Relaxed structures from a DFT study of the (311) twin boundary in C11b WSi2

They can include metastable forms and reference structures, such as a clean host or a free molecule. Learned potentials proposed many of the starting structures, and made any amorphous part.

One form of the boundary (96 Si and 48 W atoms), relaxed in r2SCAN:
144
Lattice="8.4388 0 0 3.6668 9.4709 0 0 0 24.9732" pbc="T T T"
Si 6.598 2.334 0.093
W 7.233 7.489 0.238
Si 4.205 3.251 0.44
Si 4.811 8.44 0.562
W 1.793 4.186 0.79
Si 10.856 9.368 0.872
Si 7.826 5.101 1.121
W 4.797 0.85 1.244
Si 5.418 6.031 1.419
Si 2.385 1.802 1.608
W 3.011 6.95 1.733
Si 8.427 2.707 1.966
Si 9.038 7.875 2.071
W 6.007 3.645 2.304
Si 6.637 8.797 2.347
W 0.566 0.286 2.635
Si 3.592 4.605 2.653
Si 6.622 1.271 3.082
Si 9.632 5.53 3.098
W 7.216 6.432 3.266
Si 4.221 2.187 3.504
Si 4.817 7.326 3.598
W 1.788 3.108 3.788
Si 10.867 8.296 3.783
Si 7.792 4.044 4.121
W 8.449 9.229 4.117
Si 2.367 0.684 4.29
Si 5.451 5.017 4.482
W 2.967 5.97 4.818
W 5.998 2.665 5.429
Si 8.705 1.94 5.544
Si 3.624 3.646 5.487
Si 8.964 6.941 5.474
Si 6.658 7.755 5.517
W 4.262 8.812 5.494
Si 6.851 0.382 5.575
Si 2.44 0.726 6.672
Si 7.769 4.138 6.859
W 8.488 9.247 6.866
Si 10.921 7.926 7.002
W 1.851 3.201 7.18
Si 4.323 2.27 7.443
Si 4.941 7.387 7.421
W 7.384 6.537 7.749
Si 6.685 1.288 7.928
Si 9.751 5.564 7.927
W 0.651 0.352 8.321
Si 3.675 4.632 8.392
Si 6.705 8.852 8.648
W 6.091 3.67 8.699
Si 9.132 7.931 8.912
Si 8.5 2.768 9.004
W 3.102 6.997 9.26
Si 2.457 1.85 9.357
Si 5.524 6.059 9.498
W 4.872 0.895 9.731
Si 7.917 5.156 9.859
Si 10.939 9.411 10.077
W 1.882 4.218 10.217
Si 4.902 8.487 10.401
Si 4.285 3.292 10.554
W 7.318 7.536 10.764
Si 6.687 2.384 10.854
Si 9.721 6.597 11.081
W 0.652 1.439 11.239
Si 3.69 5.673 11.407
Si 3.065 0.491 11.57
W 6.097 4.757 11.739
Si 9.119 9.03 11.892
Si 8.509 3.829 12.057
W 11.534 8.069 12.219
Si 2.458 2.916 12.393
Si 5.507 7.137 12.579
W 4.873 1.982 12.725
Si 7.901 6.22 12.927
Si 7.295 1.03 13.049
W 10.313 5.285 13.276
Si 1.25 0.103 13.359
Si 4.279 4.37 13.607
W 7.309 8.621 13.73
Si 6.688 3.44 13.906
Si 9.72 7.669 14.094
W 9.094 2.521 14.22
Si 3.678 6.764 14.452
Si 3.067 1.596 14.558
Si 5.469 0.674 14.834
W 6.099 5.826 14.791
Si 8.514 4.865 15.139
W 11.539 9.185 15.122
Si 2.473 3.941 15.585
Si 5.484 8.2 15.569
W 4.889 3.039 15.752
Si 7.885 7.283 15.991
Si 7.288 2.145 16.085
Si 1.238 1.175 16.269
W 10.318 6.363 16.275
W 3.657 0.242 16.604
Si 4.314 5.426 16.608
Si 9.739 8.787 16.777
Si 6.655 4.454 16.968
W 9.138 3.501 17.305
W 6.108 6.805 17.916
W 7.844 0.659 17.98
Si 5.447 1.716 18.003
Si 3.142 2.53 17.96
Si 8.481 5.825 17.973
Si 3.4 7.531 18.031
Si 5.255 9.089 18.062
Si 9.666 8.745 19.159
Si 4.336 5.333 19.345
W 3.618 0.224 19.353
Si 1.185 1.545 19.488
W 10.254 6.27 19.667
Si 7.164 2.084 19.908
Si 7.782 7.201 19.93
W 4.722 2.934 20.236
Si 2.355 3.907 20.413
Si 5.421 8.183 20.415
W 11.455 9.119 20.808
Si 8.43 4.839 20.879
Si 5.4 0.619 21.134
W 6.015 5.801 21.186
Si 2.974 1.54 21.399
Si 3.605 6.703 21.491
W 9.004 2.474 21.747
Si 9.649 7.621 21.844
Si 6.581 3.412 21.985
W 7.234 8.575 22.218
Si 4.188 4.315 22.346
Si 1.167 0.059 22.563
W 10.224 5.252 22.703
Si 7.204 0.984 22.888
Si 7.821 6.179 23.04
W 4.787 1.935 23.251
Si 5.419 7.087 23.34
Si 2.385 2.874 23.568
W 11.454 8.032 23.725
Si 8.415 3.798 23.894
Si 9.04 8.98 24.057
W 6.008 4.714 24.225
Si 2.986 0.441 24.378
Si 3.597 5.641 24.543
W 0.571 1.402 24.706
Si 9.647 6.555 24.88

One form of the boundary (96 Si and 48 W atoms), relaxed in r2SCAN:
144
Lattice="8.4388 0 0 3.6668 9.4709 0 0 0 24.8543" pbc="T T T"
Si 6.865 2.337 0.095
Si 7.468 7.547 0.239
W 4.442 3.278 0.439
Si 5.072 8.467 0.583
Si 2.028 4.221 0.758
W 11.107 9.406 0.931
Si 8.079 5.141 1.095
Si 5.034 0.87 1.269
W 5.662 6.071 1.399
Si 2.626 1.808 1.582
Si 3.243 7.006 1.804
W 8.663 2.727 1.937
Si 9.287 7.917 2.073
Si 6.264 3.656 2.268
W 6.885 8.885 2.382
Si 3.842 4.629 2.639
Si 0.814 0.346 2.779
W 9.843 5.529 2.867
Si 6.872 1.274 3.175
Si 7.474 6.461 3.285
W 4.443 2.188 3.431
Si 5.041 7.316 3.594
Si 2.032 3.161 3.775
W 11.088 8.347 3.904
Si 8.052 4.115 4.127
Si 8.668 9.277 4.181
W 5.683 4.914 4.36
Si 2.664 0.765 4.578
W 8.676 1.688 5.003
Si 9.324 6.884 5.108
Si 3.477 6.214 5.318
W 6.862 7.87 5.291
Si 6.2 2.326 5.36
Si 4.526 8.816 5.533
Si 3.747 3.581 5.599
W 9.969 4.609 5.78
W 7.563 4.034 6.785
Si 5.324 5.171 6.757
Si 10.712 8.297 6.848
Si 8.289 9.215 6.792
Si 1.454 2.511 7.076
Si 3.981 2.092 7.499
Si 7.168 6.583 7.508
W 4.658 7.385 7.489
W 6.44 1.235 7.717
Si 0.415 0.321 8.006
Si 9.463 5.593 7.982
W 3.435 4.556 8.351
Si 6.43 8.825 8.538
Si 5.822 3.619 8.653
W 8.891 7.943 8.902
Si 8.221 2.733 8.962
Si 2.83 6.964 9.136
W 2.207 1.757 9.333
Si 5.261 6.029 9.53
Si 4.635 0.854 9.672
W 7.666 5.108 9.831
Si 10.721 9.397 9.968
Si 10.056 4.184 10.123
W 4.654 8.447 10.382
Si 4.025 3.263 10.479
Si 7.071 7.509 10.677
W 6.442 2.31 10.82
Si 9.468 6.581 11.026
Si 8.843 1.372 11.168
W 3.44 5.644 11.342
Si 2.798 0.438 11.516
Si 5.857 4.712 11.686
W 8.893 8.987 11.842
Si 8.252 3.795 11.997
Si 11.296 8.054 12.185
W 2.219 2.847 12.309
Si 5.241 7.134 12.522
Si 4.638 1.924 12.666
W 7.663 6.193 12.867
Si 7.033 1.004 13.01
Si 10.078 5.25 13.186
W 0.999 0.065 13.358
Si 4.026 4.33 13.522
Si 7.071 8.601 13.696
W 6.443 3.4 13.826
Si 9.479 7.663 14.009
Si 8.862 2.465 14.231
W 3.443 6.744 14.364
Si 2.819 1.554 14.5
Si 5.842 5.815 14.695
W 5.221 0.586 14.809
Si 8.264 4.842 15.067
Si 11.292 9.125 15.206
W 2.262 3.942 15.294
Si 5.233 8.197 15.602
Si 4.632 3.01 15.713
W 7.663 7.283 15.858
Si 7.065 2.155 16.021
Si 10.074 6.31 16.202
W 1.018 1.124 16.332
Si 3.438 0.194 16.608
Si 4.054 5.356 16.554
W 6.423 4.557 16.787
Si 9.442 8.706 17.005
W 3.429 7.783 17.43
Si 2.781 2.586 17.536
W 5.243 1.601 17.718
Si 8.629 3.257 17.745
Si 5.905 7.145 17.787
Si 7.58 0.655 17.96
Si 8.359 5.89 18.027
W 2.137 4.862 18.207
Si 3.816 0.256 19.219
Si 6.782 4.3 19.185
W 4.543 5.437 19.212
Si 1.393 1.174 19.275
Si 10.651 6.96 19.503
W 7.448 2.086 19.916
Si 4.938 2.888 19.935
Si 8.125 7.379 19.926
W 5.666 8.236 20.144
Si 2.642 3.878 20.409
Si 11.691 9.15 20.433
W 8.671 4.915 20.778
Si 5.675 0.646 20.965
Si 6.284 5.852 21.08
W 3.215 1.528 21.329
Si 3.885 6.738 21.389
Si 9.275 2.507 21.564
W 9.899 7.714 21.761
Si 6.844 3.442 21.957
Si 7.47 8.617 22.099
W 4.439 4.362 22.258
Si 1.385 0.074 22.395
Si 2.05 5.287 22.55
W 7.451 1.024 22.809
Si 8.081 6.208 22.906
Si 5.034 1.962 23.104
W 5.664 7.161 23.247
Si 2.638 2.89 23.453
Si 3.262 8.099 23.595
W 8.666 3.827 23.769
Si 9.308 9.033 23.943
Si 6.248 4.758 24.113
W 3.213 0.484 24.27
Si 3.853 5.676 24.424
Si 0.809 1.417 24.612
W 9.887 6.624 24.736

One form of the boundary (96 Si and 48 W atoms), relaxed in r2SCAN:
144
Lattice="8.4388 0 0 3.6668 9.4709 0 0 0 24.8992" pbc="T T T"
Si 3.631 2.35 0.089
Si 4.25 7.612 0.29
W 9.659 3.293 0.475
Si 10.295 8.523 0.615
Si 7.246 4.251 0.792
W 7.89 9.45 0.952
Si 4.861 5.182 1.116
Si 1.812 0.896 1.27
W 2.45 6.133 1.445
Si 7.848 1.817 1.603
Si 8.483 7.079 1.819
W 5.444 2.748 1.952
Si 6.077 7.984 2.118
Si 3.028 3.703 2.285
W 3.672 8.92 2.473
Si 9.061 4.632 2.595
Si 6.039 0.381 2.838
W 6.664 5.59 2.94
Si 3.641 1.283 3.188
Si 4.263 6.545 3.318
W 1.223 2.215 3.439
Si 10.315 7.453 3.666
Si 7.247 3.143 3.771
W 7.895 8.36 3.958
Si 4.83 4.06 4.05
Si 5.473 9.317 4.275
W 2.444 5.039 4.352
Si 8.485 5.988 4.726
Si 7.882 0.805 4.793
W 5.445 1.697 5.051
Si 6.126 6.987 5.234
Si 3.017 2.57 5.336
W 3.683 7.91 5.502
Si 9.069 3.329 5.61
W 6.637 4.488 5.784
Si 9.602 8.766 5.769
Si 4.251 5.46 5.978
Si 8.668 5.153 7.106
Si 4.107 0.629 7.233
Si 7.181 2.262 7.243
Si 4.874 3.227 7.196
W 2.428 4.132 7.179
Si 10.543 6.713 7.192
W 7.856 7.427 7.183
Si 5.535 8.463 7.193
W 1.188 1.323 7.711
Si 4.235 5.487 8.381
W 6.643 4.556 8.565
Si 9.601 8.798 8.605
Si 9.062 3.604 8.873
W 3.654 7.901 8.863
Si 3.023 2.57 9.029
Si 6.112 7.013 9.143
W 5.44 1.746 9.337
Si 7.857 0.847 9.522
Si 8.487 6.043 9.606
Si 5.502 9.405 9.941
W 2.436 5.06 10.017
Si 4.833 4.106 10.309
W 7.893 8.389 10.4
Si 7.239 3.173 10.583
Si 10.305 7.48 10.7
W 1.22 2.257 10.905
Si 4.262 6.587 11.041
Si 3.63 1.317 11.178
W 6.662 5.625 11.423
Si 6.034 0.412 11.513
Si 9.058 4.673 11.784
W 3.679 8.97 11.851
Si 3.017 3.738 12.082
Si 6.07 8.031 12.219
W 5.437 2.789 12.401
Si 8.475 7.121 12.539
Si 7.855 1.859 12.74
W 2.446 6.178 12.925
Si 1.81 0.948 13.064
Si 4.86 5.22 13.242
W 4.216 0.021 13.401
Si 7.244 4.289 13.566
Si 10.293 8.575 13.72
W 9.656 3.338 13.895
Si 4.258 7.654 14.052
Si 3.622 2.392 14.269
W 6.662 6.723 14.402
Si 6.028 1.487 14.567
Si 9.077 5.768 14.735
W 8.433 0.55 14.923
Si 3.044 4.839 15.045
Si 6.067 9.089 15.288
W 5.442 3.881 15.389
Si 8.464 8.188 15.638
Si 7.843 2.926 15.767
W 10.882 7.256 15.889
Si 1.791 2.018 16.115
Si 4.858 6.328 16.22
W 4.211 1.111 16.408
Si 7.275 5.411 16.5
Si 6.633 0.154 16.724
W 9.662 4.432 16.802
Si 3.62 3.483 17.175
Si 4.223 8.666 17.243
W 6.66 7.773 17.501
Si 5.98 2.484 17.684
Si 9.088 6.901 17.786
W 8.423 1.561 17.952
Si 3.037 6.142 18.06
Si 2.504 0.705 18.219
W 5.468 4.983 18.234
Si 7.854 4.011 18.428
Si 6.571 1.008 19.643
W 4.25 2.044 19.633
Si 1.563 2.757 19.642
Si 3.438 4.318 19.555
W 9.677 5.339 19.629
Si 7.232 6.244 19.646
Si 4.925 7.208 19.692
Si 7.999 8.842 19.682
W 10.918 8.148 20.16
Si 7.871 3.984 20.831
W 5.462 4.915 21.014
Si 2.505 0.673 21.055
W 8.451 1.57 21.313
Si 3.043 5.867 21.323
Si 9.083 6.901 21.479
Si 5.994 2.458 21.592
W 6.666 7.725 21.786
Si 4.248 8.623 21.971
Si 3.618 3.428 22.056
Si 6.604 0.066 22.39
W 9.669 4.41 22.467
W 4.212 1.081 22.85
Si 7.273 5.365 22.759
Si 4.867 6.298 23.032
Si 1.8 1.991 23.149
W 10.886 7.214 23.355
Si 7.843 2.884 23.49
Si 8.476 8.154 23.628
W 5.444 3.846 23.872
Si 6.071 9.059 23.963
Si 3.048 4.797 24.233
W 8.426 0.501 24.301
Si 9.088 5.733 24.531
Si 6.035 1.44 24.668
W 6.668 6.682 24.851

One form of the boundary (96 Si and 48 W atoms), relaxed in r2SCAN:
144
Lattice="8.4388 0 0 3.6668 9.4709 0 0 0 24.714" pbc="T T T"
Si 7.838 4.79 0.066
Si 4.778 0.514 0.222
W 5.424 5.714 0.4
Si 2.388 1.424 0.549
Si 3.008 6.673 0.741
W 8.415 2.359 0.909
Si 9.049 7.596 1.075
Si 5.997 3.286 1.205
W 6.631 8.527 1.417
Si 3.627 4.233 1.547
W 9.64 5.181 1.849
Si 4.214 9.47 1.807
Si 6.611 0.89 2.096
Si 7.215 6.132 2.289
W 4.202 1.817 2.394
Si 4.827 7.055 2.588
Si 1.796 2.735 2.702
W 10.84 8.001 2.89
Si 7.86 3.743 2.977
W 5.45 4.613 3.336
Si 8.435 8.914 3.319
Si 2.352 0.348 3.66
Si 3.042 5.588 3.688
Si 8.989 6.547 4.017
W 8.395 1.306 4.094
Si 5.947 2.176 4.227
W 6.558 7.478 4.404
Si 3.644 3.279 4.47
W 9.734 4.126 4.729
Si 4.16 8.31 4.818
Si 7.333 3.8 5.327
Si 10.157 9.165 5.27
W 4.128 0.757 5.421
Si 4.833 5.971 5.462
Si 1.927 1.962 5.686
W 10.773 6.822 5.74
Si 8.033 6.733 6.31
Si 4.341 2.752 6.745
W 6.644 1.74 6.783
Si 0.463 0.635 6.997
Si 9.572 4.987 6.982
Si 6.627 8.778 7.112
W 3.642 4.935 7.394
Si 6.111 4.111 7.631
W 9.143 8.404 7.737
Si 8.464 3.003 7.951
Si 3.083 7.416 8.046
W 2.465 2.066 8.243
Si 5.455 6.416 8.388
Si 4.868 1.179 8.583
W 7.887 5.477 8.771
Si 7.259 0.303 8.887
W 4.901 8.804 9.125
Si 1.884 4.521 9.177
Si 4.278 3.59 9.461
Si 7.34 7.919 9.481
W 6.689 2.681 9.772
Si 9.718 6.982 9.839
Si 9.094 1.722 10.078
W 3.684 6.029 10.246
Si 3.047 0.789 10.362
Si 6.093 5.088 10.591
W 9.13 9.344 10.762
Si 8.482 4.143 10.922
Si 11.541 8.419 11.061
W 2.468 3.189 11.246
Si 5.498 7.505 11.384
Si 4.883 2.255 11.617
W 7.909 6.559 11.718
Si 7.266 1.345 11.94
Si 10.321 5.623 12.07
W 1.244 0.4 12.221
Si 4.268 4.681 12.423
Si 7.327 8.957 12.579
W 6.681 3.756 12.757
Si 9.718 8.047 12.906
Si 9.098 2.797 13.098
W 3.691 7.112 13.266
Si 3.057 1.875 13.432
Si 6.108 6.185 13.562
W 5.474 0.944 13.774
Si 8.479 5.238 13.904
Si 7.891 0.001 14.164
W 2.465 4.29 14.206
Si 5.494 8.581 14.453
Si 4.891 3.339 14.646
W 7.904 7.654 14.751
Si 7.279 2.416 14.945
Si 10.309 6.736 15.059
W 1.265 1.47 15.247
Si 4.245 5.728 15.334
Si 3.671 0.557 15.676
W 6.655 4.858 15.693
Si 9.063 3.883 16.045
Si 9.753 9.123 16.017
Si 3.116 2.924 16.374
W 3.711 8.165 16.451
Si 6.159 7.295 16.584
W 5.547 1.993 16.761
Si 8.461 6.192 16.827
W 2.372 5.345 17.086
Si 7.945 1.161 17.175
Si 1.949 0.306 17.627
Si 4.773 5.671 17.684
Si 7.272 3.5 17.819
W 7.978 8.713 17.778
Si 10.179 7.509 18.043
W 1.332 2.649 18.097
Si 4.073 2.738 18.667
Si 7.764 6.719 19.102
W 5.461 7.731 19.14
Si 2.534 4.484 19.339
Si 11.643 8.836 19.354
Si 5.479 0.693 19.469
W 8.464 4.536 19.751
Si 5.994 5.36 19.988
W 2.963 1.067 20.094
Si 3.642 6.468 20.308
Si 9.023 2.055 20.403
W 9.64 7.405 20.6
Si 6.65 3.055 20.745
Si 7.237 8.292 20.94
W 4.219 3.994 21.128
Si 4.847 9.168 21.244
W 7.204 0.667 21.482
Si 10.222 4.949 21.534
Si 4.766 1.552 21.838
Si 7.827 5.881 21.818
W 5.416 6.79 22.129
Si 2.388 2.489 22.196
Si 3.012 7.749 22.435
W 8.422 3.442 22.603
Si 9.058 8.682 22.719
Si 6.012 4.383 22.948
W 2.975 0.127 23.119
Si 3.624 5.328 23.279
Si 0.564 1.052 23.418
W 9.638 6.282 23.603
Si 6.608 1.966 23.741
Si 7.223 7.216 23.974
W 4.196 2.911 24.075
Si 4.839 8.126 24.297
Si 1.784 3.848 24.427
W 10.862 9.071 24.578

The cleaved cell (96 Si and 48 W atoms, net moment 0.5 μB), relaxed in r2SCAN:
144
Lattice="8.4388 0 0 3.6668 9.4709 0 0 0 37.8543" pbc="T T F"
Si 5.344 5.023 6.742
W 7.637 4.029 7.163
Si 1.619 3.218 7.31
Si 10.761 8.412 7.264
W 4.598 7.343 7.644
Si 4.066 2.23 7.689
Si 7.067 6.402 7.877
W 6.431 1.282 8.085
Si 9.431 5.479 8.208
Si 0.423 0.292 8.336
W 3.45 4.573 8.559
Si 6.415 8.803 8.644
Si 5.836 3.652 8.82
W 8.869 7.854 9.027
Si 8.273 2.67 9.119
Si 2.824 6.954 9.293
W 2.22 1.747 9.495
Si 4.617 0.798 9.729
Si 5.252 6.037 9.693
W 7.652 5.085 10.067
Si 10.698 9.374 10.147
Si 1.624 4.153 10.338
W 4.662 8.425 10.546
Si 4.039 3.233 10.648
Si 7.066 7.493 10.846
W 6.451 2.306 11.019
Si 9.465 6.575 11.163
Si 8.85 1.361 11.348
W 3.435 5.638 11.531
Si 2.809 0.435 11.661
Si 5.844 4.698 11.871
W 8.88 8.967 12.002
Si 8.252 3.764 12.2
Si 11.29 8.038 12.36
W 2.227 2.829 12.497
Si 5.244 7.114 12.704
Si 4.641 1.904 12.832
W 7.664 6.177 13.052
Si 7.033 0.986 13.181
Si 10.075 5.239 13.36
W 0.999 0.043 13.528
Si 4.026 4.309 13.703
Si 7.073 8.586 13.86
W 6.442 3.382 14.014
Si 9.477 7.645 14.18
Si 8.865 2.445 14.412
W 3.443 6.727 14.541
Si 2.822 1.534 14.675
Si 5.843 5.8 14.873
W 5.223 0.564 14.98
Si 8.265 4.827 15.244
Si 11.294 9.108 15.38
W 2.263 3.924 15.478
Si 5.234 8.18 15.779
Si 4.633 2.992 15.89
W 7.664 7.265 16.04
Si 7.067 2.135 16.198
Si 10.075 6.293 16.38
W 1.02 1.104 16.51
Si 4.055 5.339 16.735
Si 3.44 0.175 16.781
W 6.424 4.54 16.967
Si 9.444 8.688 17.181
W 3.431 7.766 17.613
Si 2.785 2.568 17.712
W 5.247 1.58 17.89
Si 8.629 3.239 17.918
Si 5.907 7.128 17.967
Si 7.581 0.639 18.136
Si 8.357 5.867 18.203
W 2.137 4.843 18.385
Si 3.82 0.246 19.399
Si 6.779 4.281 19.363
W 4.543 5.421 19.396
Si 1.397 1.161 19.453
Si 10.655 6.935 19.686
W 7.45 2.07 20.094
Si 4.932 2.867 20.099
Si 8.124 7.366 20.105
W 5.669 8.223 20.327
Si 2.648 3.862 20.586
Si 11.689 9.127 20.589
W 8.671 4.903 20.959
Si 5.679 0.636 21.149
Si 6.283 5.837 21.258
W 3.218 1.517 21.511
Si 3.888 6.728 21.568
Si 9.276 2.495 21.741
W 9.9 7.701 21.942
Si 6.843 3.432 22.135
Si 7.472 8.604 22.276
W 4.442 4.356 22.446
Si 1.386 0.066 22.57
Si 2.054 5.277 22.725
W 7.452 1.014 22.991
Si 8.083 6.2 23.083
Si 5.038 1.954 23.281
W 5.67 7.153 23.433
Si 2.639 2.881 23.63
Si 3.268 8.09 23.767
W 8.668 3.821 23.953
Si 9.308 9.025 24.118
Si 6.253 4.756 24.299
W 3.214 0.472 24.452
Si 3.862 5.67 24.6
Si 0.812 1.412 24.785
W 9.893 6.611 24.924
Si 6.863 2.333 25.126
Si 7.475 7.54 25.275
W 4.452 3.271 25.466
Si 5.081 8.462 25.614
Si 2.035 4.215 25.782
W 11.111 9.402 25.965
Si 8.072 5.141 26.126
Si 5.039 0.866 26.296
W 5.667 6.073 26.45
Si 2.629 1.801 26.611
Si 3.268 7.007 26.814
W 8.668 2.746 26.955
Si 9.297 7.911 27.102
Si 6.257 3.67 27.325
W 6.898 8.875 27.424
Si 3.858 4.607 27.64
Si 0.804 0.328 27.777
W 9.877 5.537 27.919
Si 6.85 1.252 28.204
Si 7.473 6.473 28.375
W 4.438 2.175 28.45
Si 5.09 7.385 28.737
Si 2.033 3.126 28.838
W 11.114 8.292 28.933
Si 8.053 4.128 29.191
Si 8.728 9.205 29.225
W 5.627 4.955 29.397
Si 2.563 0.74 29.565
W 8.657 1.674 29.838
Si 3.22 5.935 29.782
Si 9.295 6.826 30.173
Si 6.311 2.655 30.334
W 6.893 7.938 30.354
Si 3.823 3.64 30.65
Si 4.521 8.841 30.712
W 9.893 4.45 30.809
Si 4.411 1.24 31.112

The cleaved cell (96 Si and 48 W atoms), relaxed in r2SCAN:
144
Lattice="8.4388 0 0 3.6668 9.4709 0 0 0 37.8543" pbc="T T F"
Si 5.312 5.038 6.461
W 7.538 4.049 6.834
Si 10.779 8.479 6.908
W 4.61 7.382 7.296
Si 4.09 2.262 7.424
Si 7.062 6.431 7.559
W 6.43 1.325 7.755
Si 9.439 5.466 7.803
Si 0.445 0.331 7.991
W 3.464 4.588 8.257
Si 6.427 8.834 8.316
Si 5.837 3.68 8.526
W 8.884 7.883 8.673
Si 8.272 2.705 8.826
Si 2.823 6.974 8.934
W 2.224 1.75 9.194
Si 5.248 6.05 9.347
Si 4.629 0.819 9.403
W 7.666 5.12 9.732
Si 10.71 9.393 9.813
Si 1.622 4.164 9.945
W 4.666 8.438 10.205
Si 4.04 3.246 10.336
Si 7.078 7.518 10.502
W 6.464 2.322 10.689
Si 9.478 6.593 10.809
Si 8.855 1.376 11.021
W 3.443 5.656 11.188
Si 2.813 0.457 11.315
Si 5.853 4.72 11.531
W 8.887 8.983 11.665
Si 8.264 3.786 11.857
Si 11.293 8.052 12.017
W 2.23 2.851 12.16
Si 5.253 7.131 12.363
Si 4.643 1.916 12.504
W 7.67 6.194 12.71
Si 7.038 0.999 12.847
Si 10.08 5.257 13.015
W 1.005 0.057 13.189
Si 4.031 4.326 13.363
Si 7.075 8.601 13.52
W 6.446 3.397 13.673
Si 9.483 7.662 13.837
Si 8.867 2.462 14.074
W 3.448 6.741 14.198
Si 2.824 1.547 14.336
Si 5.847 5.814 14.53
W 5.225 0.578 14.643
Si 8.269 4.843 14.901
Si 11.295 9.12 15.042
W 2.266 3.938 15.134
Si 5.239 8.193 15.44
Si 4.635 3.005 15.549
W 7.668 7.278 15.698
Si 7.069 2.148 15.859
Si 10.076 6.306 16.039
W 1.022 1.116 16.169
Si 3.442 0.188 16.441
Si 4.057 5.35 16.393
W 6.426 4.552 16.624
Si 9.444 8.7 16.843
W 3.431 7.775 17.268
Si 2.785 2.578 17.375
W 5.247 1.594 17.553
Si 8.628 3.248 17.582
Si 5.907 7.135 17.626
Si 7.58 0.646 17.797
Si 8.356 5.877 17.861
W 2.136 4.853 18.042
Si 6.777 4.289 19.02
Si 3.818 0.246 19.055
Si 1.393 1.167 19.112
W 4.541 5.428 19.053
Si 10.66 6.948 19.345
W 7.445 2.077 19.753
Si 4.931 2.877 19.769
Si 8.121 7.372 19.765
W 5.662 8.228 19.983
Si 2.641 3.867 20.243
Si 11.687 9.14 20.267
W 8.666 4.909 20.615
Si 5.673 0.639 20.807
Si 6.279 5.841 20.918
W 3.212 1.52 21.165
Si 3.882 6.73 21.228
Si 9.271 2.499 21.402
W 9.895 7.705 21.6
Si 6.839 3.434 21.795
Si 7.466 8.608 21.935
W 4.435 4.358 22.099
Si 1.381 0.069 22.233
Si 2.046 5.279 22.386
W 7.446 1.016 22.647
Si 8.077 6.202 22.743
Si 5.031 1.954 22.941
W 5.662 7.154 23.09
Si 2.633 2.883 23.288
Si 3.26 8.092 23.431
W 8.66 3.822 23.61
Si 9.303 9.026 23.782
Si 6.245 4.754 23.957
W 3.207 0.474 24.106
Si 3.853 5.668 24.257
Si 0.802 1.412 24.447
W 9.883 6.611 24.579
Si 6.855 2.331 24.789
Si 7.469 7.538 24.932
W 4.441 3.27 25.124
Si 5.075 8.462 25.275
Si 2.021 4.214 25.442
W 11.105 9.402 25.626
Si 8.063 5.135 25.793
Si 5.032 0.863 25.963
W 5.66 6.07 26.107
Si 2.621 1.795 26.263
Si 3.256 7.006 26.475
W 8.652 2.736 26.62
Si 9.292 7.909 26.762
Si 6.247 3.659 26.992
W 6.894 8.868 27.072
Si 3.851 4.604 27.292
Si 0.797 0.33 27.448
W 9.871 5.535 27.579
Si 6.839 1.242 27.882
Si 7.476 6.458 28.034
W 4.422 2.16 28.119
Si 5.084 7.37 28.362
Si 2.017 3.137 28.45
W 11.112 8.303 28.59
Si 8.049 4.111 28.896
Si 8.712 9.182 28.903
W 5.618 4.947 29.049
Si 2.559 0.7 29.2
Si 3.211 5.963 29.457
W 8.716 1.674 29.585
Si 9.3 6.861 29.848
Si 6.224 2.606 30.023
W 6.883 7.892 29.996
Si 3.821 3.676 30.223
Si 4.523 8.76 30.377
W 9.9 4.443 30.491
Si 4.289 1.163 30.85
Si 1.997 2.194 31.393
